Relaxed structures from a DFT study of one Pd atom on free-standing monolayer 1H-NbS2 with one S vacancy in the upper face

They can include metastable forms and reference structures, such as a clean host or a free molecule. Learned potentials proposed many of the starting structures, and made any amorphous part.

A slab (Nb16PdS31), relaxed in rev-vdW-DF2:
48
Lattice="13.3287 0 0 -6.6643 11.543 0 0 0 17" pbc="T T F"
Pd -5.294 10.757 6.561
S 3.525 0.1 6.956
S 8.344 8.448 6.956
S 1.653 3.014 7.083
S 4.885 8.612 7.083
S -1.648 8.652 7.077
S 6.694 0.055 7.211
S 9.934 0.068 7.242
S 8.292 2.913 7.202
S 11.577 2.913 7.241
S 5.02 2.951 7.182
S 6.623 5.728 7.182
S 9.968 5.725 7.211
S -0.039 5.772 7.18
S 3.306 5.792 7.212
S 1.65 8.698 7.18
S 13.161 0.102 8.009
Nb 1.936 1.111 8.539
Nb 6.675 9.32 8.539
Nb -3.317 9.616 8.563
Nb 5.015 1.045 8.741
Nb 3.337 3.837 8.744
Nb -0.027 3.858 8.743
Nb 5.014 6.743 8.745
Nb 8.272 6.685 8.741
Nb -1.719 6.787 8.718
Nb 1.614 6.768 8.732
Nb -0.069 9.646 8.718
Nb 3.314 9.645 8.743
Nb 8.291 1.059 8.821
Nb 9.898 3.841 8.821
Nb 6.66 3.856 8.794
Nb 11.324 1.162 8.949
S -5.002 8.717 10.18
S -3.381 11.524 10.18
S 6.612 0.01 10.314
S 1.616 2.846 10.258
S 4.963 2.909 10.346
S -0.048 5.794 10.288
S 3.294 5.799 10.285
S 6.631 5.799 10.346
S 9.966 5.819 10.314
S -1.749 8.71 10.25
S 1.626 8.695 10.288
S 5.012 8.728 10.258
S 8.27 2.926 10.424
S -1.684 3.002 10.439
S 3.227 11.508 10.439

A slab (Nb16PdS31), relaxed in rev-vdW-DF2:
48
Lattice="13.3287 0 0 -6.6643 11.543 0 0 0 17" pbc="T T F"
Pd 5.267 10.738 6.56
S 9.778 0.077 6.962
S 4.949 8.431 6.958
S -1.689 2.989 7.08
S -4.925 8.596 7.081
S 1.619 8.63 7.076
S 3.363 0.044 7.233
S 6.603 0.03 7.207
S 1.72 2.892 7.235
S 4.998 2.887 7.196
S 8.279 2.931 7.18
S 0.002 5.749 7.174
S 3.323 5.707 7.214
S 6.675 5.709 7.183
S 9.988 5.771 7.205
S -1.686 8.677 7.175
S 0.139 0.082 8.005
Nb 11.371 1.096 8.547
Nb 6.622 9.301 8.547
Nb 3.292 9.604 8.558
Nb 8.274 1.026 8.736
Nb -0.001 3.835 8.738
Nb 9.966 3.823 8.74
Nb -1.643 6.749 8.729
Nb 5.029 6.656 8.741
Nb 8.287 6.731 8.74
Nb 1.673 6.766 8.719
Nb -3.34 9.619 8.744
Nb 0.037 9.614 8.717
Nb 5.007 1.03 8.818
Nb 3.397 3.822 8.821
Nb 6.619 3.824 8.789
Nb 1.98 1.134 8.94
S 1.719 8.689 10.248
S 4.964 8.695 10.18
S 3.345 11.504 10.175
S 11.68 2.831 10.26
S 8.335 2.89 10.337
S -3.328 5.777 10.283
S 0.007 5.77 10.288
S 3.325 5.798 10.311
S 6.67 5.777 10.339
S -1.661 8.672 10.288
S 8.284 8.71 10.262
S 0.021 11.53 10.311
S 5.023 2.899 10.424
S 1.648 2.975 10.432
S -3.26 11.488 10.44

A slab (Nb16PdS31), relaxed in rev-vdW-DF2:
48
Lattice="13.3287 0 0 -6.6643 11.543 0 0 0 17" pbc="T T F"
Pd -0.002 1.617 6.559
S 1.837 3.047 6.962
S 11.487 3.043 6.964
S 0 5.831 7.079
S -3.244 11.516 7.083
S 3.232 11.517 7.081
S 6.661 0.014 7.206
S 5.058 2.914 7.186
S 8.265 2.914 7.183
S 3.384 5.818 7.215
S 6.664 5.777 7.196
S 9.939 5.815 7.209
S 5.019 8.612 7.236
S 8.309 8.613 7.234
S -1.692 8.67 7.178
S 1.686 8.672 7.176
S 6.662 11.386 8.005
Nb 1.919 1.163 8.549
Nb 11.401 1.154 8.548
Nb -0.008 3.895 8.561
Nb 4.979 1.006 8.742
Nb 8.338 1.006 8.742
Nb 3.415 3.868 8.744
Nb 9.913 3.872 8.739
Nb -1.643 6.708 8.719
Nb 1.642 6.716 8.722
Nb -3.336 9.631 8.744
Nb -0.002 9.597 8.73
Nb 3.342 9.632 8.74
Nb 6.663 3.908 8.791
Nb 5.053 6.694 8.823
Nb 8.277 6.697 8.819
Nb 6.671 9.267 8.939
S -1.626 2.899 10.178
S 1.617 2.903 10.183
S 3.263 0.019 10.263
S 6.662 0.001 10.285
S 10.054 0.018 10.261
S 4.997 2.884 10.34
S 8.329 2.884 10.339
S -0.001 5.717 10.251
S -3.311 5.766 10.314
S 3.306 5.771 10.314
S -1.676 8.651 10.289
S 1.672 8.658 10.29
S 6.665 5.749 10.428
S -4.915 8.629 10.441
S 4.912 8.634 10.434

A slab (Nb16PdS31), relaxed in rev-vdW-DF2:
48
Lattice="13.3287 0 0 -6.6643 11.543 0 0 0 17" pbc="T T F"
S 13.324 0.004 6.946
S -1.662 2.932 6.895
S 1.658 2.931 6.9
S 5 2.89 6.935
S 8.316 2.894 6.939
S 0 5.792 6.917
S 6.662 5.768 6.933
S -4.96 8.647 6.894
S -1.652 8.649 6.922
S 1.648 8.647 6.918
S 4.955 8.641 6.898
S -3.305 11.516 6.895
S 3.294 11.517 6.894
S -3.329 5.779 6.969
S 3.324 5.777 6.967
S -0.005 11.537 6.97
Nb 1.742 1.008 8.395
Nb 11.579 1.01 8.393
Nb 6.663 9.531 8.392
Nb 4.99 0.987 8.506
Nb 8.343 0.987 8.506
Nb 3.353 3.834 8.51
Nb 9.981 3.826 8.506
Nb 0 3.887 8.48
Nb 6.653 3.856 8.515
Nb -1.62 6.748 8.514
Nb 5.021 6.722 8.509
Nb 8.305 6.728 8.505
Nb 1.631 6.753 8.514
Nb -3.299 9.601 8.479
Nb 0.01 9.572 8.514
Nb 3.299 9.601 8.479
S -1.631 2.853 10.037
S 1.626 2.852 10.037
S -3.332 5.776 10.05
S -5.014 8.71 10.036
S 5.008 8.709 10.036
S -3.385 11.53 10.037
S -0.004 11.541 10.05
S 3.378 11.528 10.037
Pd 13.325 0 10.106
S 4.992 2.883 10.087
S 8.326 2.889 10.08
S -0.001 5.758 10.093
S 3.325 5.777 10.056
S 6.664 5.779 10.087
S -1.684 8.668 10.086
S 1.678 8.665 10.092

A slab (Nb16PdS31), relaxed in rev-vdW-DF2:
48
Lattice="13.3287 0 0 -6.6643 11.543 0 0 0 17" pbc="T T F"
Pd 13.318 0.008 6.893
S 4.993 2.883 6.912
S 8.327 2.888 6.919
S -3.331 5.775 6.95
S -0.001 5.757 6.907
S 3.324 5.776 6.943
S 6.664 5.778 6.912
S -1.684 8.667 6.912
S 1.679 8.665 6.908
S -0.003 11.54 6.949
S -1.631 2.852 6.966
S 1.626 2.852 6.961
S -5.014 8.709 6.96
S 5.007 8.709 6.961
S -3.385 11.531 6.96
S 3.379 11.53 6.965
Nb 4.99 0.986 8.493
Nb 8.341 0.987 8.495
Nb 3.354 3.833 8.489
Nb 9.98 3.826 8.495
Nb 0 3.886 8.52
Nb 6.653 3.855 8.484
Nb -1.62 6.749 8.485
Nb 5.022 6.722 8.489
Nb 8.305 6.728 8.493
Nb 1.631 6.753 8.485
Nb -3.3 9.6 8.518
Nb 0.009 9.571 8.485
Nb 3.299 9.6 8.52
Nb 1.741 1.007 8.601
Nb 11.579 1.011 8.614
Nb 6.663 9.531 8.6
S -3.329 5.78 10.03
S 3.324 5.776 10.031
S -0.005 11.536 10.03
S 13.325 0.002 10.053
S -1.663 2.935 10.107
S 1.659 2.93 10.099
S 5 2.89 10.064
S 8.315 2.894 10.062
S 0 5.792 10.082
S 6.662 5.768 10.064
S -4.962 8.648 10.101
S 1.649 8.647 10.081
S 4.957 8.641 10.098
S -1.654 8.65 10.077
S -3.306 11.516 10.102
S 3.292 11.516 10.107

A slab (Nb16PdS31), relaxed in rev-vdW-DF2:
48
Lattice="13.3287 0 0 -6.6643 11.543 0 0 0 17" pbc="T T F"
S -0.024 0.877 6.49
Pd 6.683 10.255 6.836
S 1.789 3.054 7.042
S -3.307 11.515 7.033
S 3.308 11.517 7.049
S 6.667 0.032 7.147
S 11.539 3.058 7.068
S -0.012 5.857 7.114
S -1.671 8.659 7.147
S 5.024 2.878 7.221
S 8.298 2.881 7.222
S 3.423 5.8 7.216
S 9.906 5.801 7.22
S 1.667 8.66 7.156
S 6.665 5.739 7.265
S 4.991 8.597 7.265
S 8.346 8.586 7.264
Nb 1.577 0.997 8.378
Nb 11.741 1.002 8.417
Nb 0.014 3.885 8.587
Nb 4.959 0.921 8.713
Nb 8.36 0.922 8.721
Nb -1.701 6.729 8.716
Nb 1.703 6.715 8.709
Nb -3.33 9.629 8.715
Nb -0.012 9.636 8.693
Nb 3.336 9.624 8.715
Nb 3.355 3.87 8.766
Nb 6.661 3.856 8.836
Nb 9.95 3.87 8.774
Nb 5.062 6.665 8.885
Nb 8.269 6.662 8.891
Nb 6.67 9.238 9.142
S 1.589 2.739 10.113
S 11.73 2.756 10.119
S 3.106 0.029 10.152
S 10.205 0.025 10.165
S -0.008 5.732 10.229
S 6.66 0.001 10.27
S 4.957 2.804 10.319
S 8.356 2.808 10.328
S -1.656 8.669 10.269
S 1.648 8.664 10.257
S -3.288 5.748 10.365
S 3.285 5.745 10.356
S 6.66 5.693 10.483
S -4.857 8.633 10.51
S 4.859 8.635 10.506

A slab (Nb16PdS31), relaxed in rev-vdW-DF2:
48
Lattice="13.3287 0 0 -6.6643 11.543 0 0 0 17" pbc="T T F"
S 5.018 2.903 6.942
S 8.296 2.906 6.942
S -1.693 2.973 6.887
S 1.688 2.977 6.879
S 6.659 5.744 6.941
S -4.933 8.594 6.877
S 4.93 8.592 6.877
S -3.246 11.519 6.879
S 3.243 11.523 6.887
S -3.33 5.774 7.001
S -0.004 5.779 6.966
S 3.322 5.777 7.002
S -1.662 8.655 6.963
S 1.657 8.657 6.966
S -0.002 11.54 7.002
S 13.324 0.002 7.495
Nb 1.923 1.11 8.383
Nb 11.407 1.11 8.401
Nb 6.666 9.321 8.38
Nb 5 1.019 8.528
Nb 8.329 1.026 8.529
Nb 0.003 3.849 8.502
Nb 3.38 3.824 8.532
Nb 9.94 3.816 8.529
Nb 6.652 3.855 8.537
Nb -1.645 6.747 8.546
Nb 1.643 6.746 8.547
Nb 5.042 6.704 8.531
Nb 8.281 6.703 8.527
Nb -3.324 9.614 8.502
Nb -0.002 9.594 8.547
Nb 3.334 9.616 8.501
Pd -6.648 11.534 9.938
S 6.662 0.004 10.075
S -1.649 2.878 10.072
S 1.644 2.869 10.071
S 5.005 2.893 10.123
S 8.31 2.897 10.12
S -0.005 5.743 10.103
S 3.328 5.774 10.079
S 6.661 5.762 10.123
S 9.992 5.772 10.075
S -5.004 8.681 10.067
S -1.694 8.673 10.105
S 1.689 8.676 10.103
S 5.002 8.684 10.069
S -3.357 11.535 10.069
S 3.347 11.532 10.072

A slab (Nb16S31), relaxed in rev-vdW-DF2:
47
Lattice="13.3287 0 0 -6.6643 11.543 0 0 0 17" pbc="T T F"
S 1.691 2.91 6.89
S 5.014 2.878 6.931
S 8.299 2.879 6.934
S 11.63 2.906 6.901
S -0.001 5.736 6.944
S 6.657 5.724 6.931
S -1.677 8.639 6.944
S 1.674 8.639 6.944
S 4.969 8.587 6.89
S 8.354 8.588 6.889
S -3.282 11.52 6.889
S 3.277 11.523 6.901
S 3.332 5.747 6.988
S 9.989 5.747 6.988
S -0.004 11.525 6.988
S 6.657 11.522 7.517
Nb 4.981 0.995 8.518
Nb 8.347 0.998 8.522
Nb 1.893 1.067 8.45
Nb 11.432 1.07 8.472
Nb 0.001 3.804 8.493
Nb 3.366 3.783 8.522
Nb 6.654 3.829 8.522
Nb 9.952 3.779 8.522
Nb -1.641 6.718 8.518
Nb 1.645 6.721 8.52
Nb 5.05 6.699 8.522
Nb 8.271 6.695 8.518
Nb 6.666 9.333 8.45
Nb -3.342 9.6 8.49
Nb 0.005 9.568 8.518
Nb 3.349 9.603 8.493
S -1.655 2.865 10.087
S 1.646 2.853 10.082
S 5.006 2.872 10.111
S 8.306 2.875 10.109
S -0.003 5.721 10.08
S 3.328 5.749 10.056
S 6.659 5.734 10.111
S 9.992 5.751 10.052
S -1.691 8.647 10.076
S 1.687 8.648 10.08
S 4.996 8.654 10.082
S 8.331 8.652 10.077
S -3.349 11.507 10.078
S -0.006 11.52 10.052
S 3.334 11.507 10.087
